Relaxed structures: Fm-3m Au(100) on I4/mcm Hf2Si(211)

10 cells of Au(100) on 2 of Hf2Si(211), with [001] along [01-1]; the film is strained by +1.9% and +0.6% in the plane and −2.3% along its normal. The learned potential PET-MAD placed the film on the substrate, for up to three pairs of terminations. DFT then relaxed up to 6 Å on each side of the interface, with the rest of the substrate held and the rest of the film rigid, and the same atoms of each slab alone.

The interface (Au60Hf40Si20), relaxed in r2SCAN+rVV10:
120
Lattice="-1.5258 8.1858 0 -10.5867 0 0 0 0 38.4" pbc="T T F"
Si -8.89 7.603 7.569
Si -3.596 7.603 7.569
Hf -10.139 3.167 7.937
Hf -4.846 3.167 7.937
Hf -7.586 5.221 8.205
Hf -2.293 5.221 8.205
Hf -11.593 8.109 8.289
Hf -6.3 8.109 8.289
Hf -7.553 1.966 8.64
Hf -2.26 1.966 8.64
Si -10.207 5.788 8.754
Si -4.914 5.788 8.754
Si -6.202 3.881 10.146
Si -0.908 3.881 10.146
Hf -8.836 7.619 10.372
Hf -3.542 7.619 10.372
Hf -10.091 1.545 10.677
Hf -4.798 1.545 10.677
Hf -8.85 4.382 10.81
Hf -3.557 4.382 10.81
Hf -11.596 6.471 11.127
Hf -6.302 6.471 11.127
Si -7.444 2.035 11.41
Si -2.151 2.035 11.41
Si -8.703 0.177 12.67
Si -3.41 0.177 12.67
Hf -6.063 3.922 12.908
Hf -0.77 3.922 12.908
Hf -8.838 6.015 13.228
Hf -3.545 6.015 13.228
Hf -6.056 0.665 13.385
Hf -0.763 0.665 13.385
Hf -8.831 2.759 13.704
Hf -3.537 2.759 13.704
Si -11.485 6.504 13.942
Si -6.191 6.504 13.942
Si -7.458 4.646 15.202
Si -2.165 4.644 15.209
Hf -3.276 0.196 15.449
Hf -8.573 0.209 15.453
Hf -6.065 2.317 15.789
Hf -0.759 2.315 15.782
Hf -10.112 5.113 15.924
Hf -4.817 5.114 15.926
Hf -7.577 7.217 16.252
Hf -2.276 7.215 16.257
Si -8.714 2.792 16.491
Si -3.412 2.789 16.451
Si -9.976 0.9 17.725
Si -4.688 0.893 17.693
Hf -7.35 4.673 17.968
Hf -2.076 4.676 18.002
Hf -4.798 6.739 18.34
Hf -10.077 6.773 18.292
Hf -7.334 1.433 18.423
Hf -2.042 1.423 18.359
Hf -4.732 3.488 18.715
Hf -10.093 3.475 18.793
Si -2.166 7.257 18.941
Si -7.491 7.251 18.964
Au -4.617 1.138 20.253
Au -9.915 1.076 20.351
Au -8.758 5.252 20.359
Au -1.846 3.017 20.499
Au -6.887 3.16 20.457
Au -11.471 5.817 20.522
Au -3.671 5.175 20.576
Au -3.651 8.112 20.721
Au -6.186 6.264 20.838
Au -8.902 8.176 20.881
Au -10.117 3.589 22.119
Au -3.758 2.653 22.525
Au -10.973 7.574 22.726
Au -5.289 0.201 22.804
Au -1.061 1.293 22.789
Au -7.887 1.96 22.766
Au -6.086 4.308 22.863
Au -2.008 5.023 22.908
Au -8.492 5.995 22.959
Au -4.389 6.701 22.964
Au -3.216 0.707 24.729
Au -5.692 2.244 24.739
Au -9.757 1.481 24.814
Au -1.585 3.085 24.83
Au -8.168 3.884 24.789
Au -4.026 4.635 24.836
Au -10.553 5.516 24.783
Au -2.342 7.241 24.774
Au -8.896 8.058 24.809
Au -6.448 6.387 24.881
Au -5.303 0.226 26.802
Au -1.221 1.045 26.802
Au -7.725 1.864 26.802
Au -3.643 2.682 26.802
Au -10.148 3.501 26.802
Au -6.066 4.319 26.802
Au -1.984 5.138 26.802
Au -8.488 5.957 26.802
Au -4.406 6.775 26.802
Au -10.911 7.594 26.802
Au -3.266 0.63 28.825
Au -9.77 1.449 28.825
Au -5.688 2.267 28.825
Au -1.606 3.086 28.825
Au -8.111 3.904 28.825
Au -4.029 4.723 28.825
Au -10.533 5.542 28.825
Au -6.451 6.36 28.825
Au -2.369 7.179 28.825
Au -8.874 7.997 28.825
Au -5.305 0.221 30.811
Au -1.223 1.04 30.811
Au -7.728 1.858 30.811
Au -3.646 2.677 30.811
Au -10.15 3.495 30.811
Au -6.068 4.314 30.811
Au -1.986 5.133 30.811
Au -8.491 5.951 30.811
Au -4.409 6.77 30.811
Au -10.913 7.588 30.811

The strained slab of Fm-3m Au(100) alone (Au60), relaxed in r2SCAN+rVV10:
60
Lattice="-1.5258 8.1858 0 -10.5867 0 0 0 0 23.04" pbc="T T F"
Au -3.256 0.646 6.553
Au -9.762 1.462 6.554
Au -5.679 2.282 6.554
Au -1.595 3.101 6.554
Au -8.1 3.922 6.554
Au -4.016 4.743 6.554
Au -10.52 5.56 6.554
Au -6.439 6.38 6.554
Au -2.358 7.197 6.553
Au -8.863 8.014 6.553
Au -5.298 0.238 8.534
Au -1.217 1.056 8.534
Au -7.721 1.875 8.532
Au -3.638 2.694 8.53
Au -10.142 3.511 8.531
Au -6.059 4.33 8.53
Au -1.976 5.149 8.531
Au -8.481 5.968 8.533
Au -4.4 6.787 8.534
Au -10.905 7.604 8.534
Au -3.257 0.648 10.52
Au -9.762 1.466 10.52
Au -5.679 2.285 10.519
Au -1.598 3.103 10.519
Au -8.101 3.921 10.519
Au -4.02 4.74 10.518
Au -10.523 5.558 10.519
Au -6.442 6.376 10.519
Au -2.36 7.195 10.52
Au -8.865 8.015 10.52
Au -5.298 0.237 12.525
Au -1.216 1.056 12.525
Au -7.721 1.874 12.525
Au -3.639 2.693 12.525
Au -10.143 3.511 12.525
Au -6.061 4.33 12.525
Au -1.979 5.149 12.525
Au -8.484 5.967 12.525
Au -4.402 6.786 12.525
Au -10.906 7.604 12.525
Au -3.261 0.641 14.548
Au -9.766 1.459 14.548
Au -5.684 2.278 14.548
Au -1.602 3.096 14.548
Au -8.106 3.915 14.548
Au -4.024 4.734 14.548
Au -10.529 5.552 14.548
Au -6.447 6.371 14.548
Au -2.365 7.189 14.548
Au -8.869 8.008 14.548
Au -5.301 0.232 16.534
Au -1.219 1.05 16.534
Au -7.723 1.869 16.534
Au -3.641 2.688 16.534
Au -10.146 3.506 16.534
Au -6.064 4.325 16.534
Au -1.982 5.143 16.534
Au -8.486 5.962 16.534
Au -4.404 6.78 16.534
Au -10.909 7.599 16.534
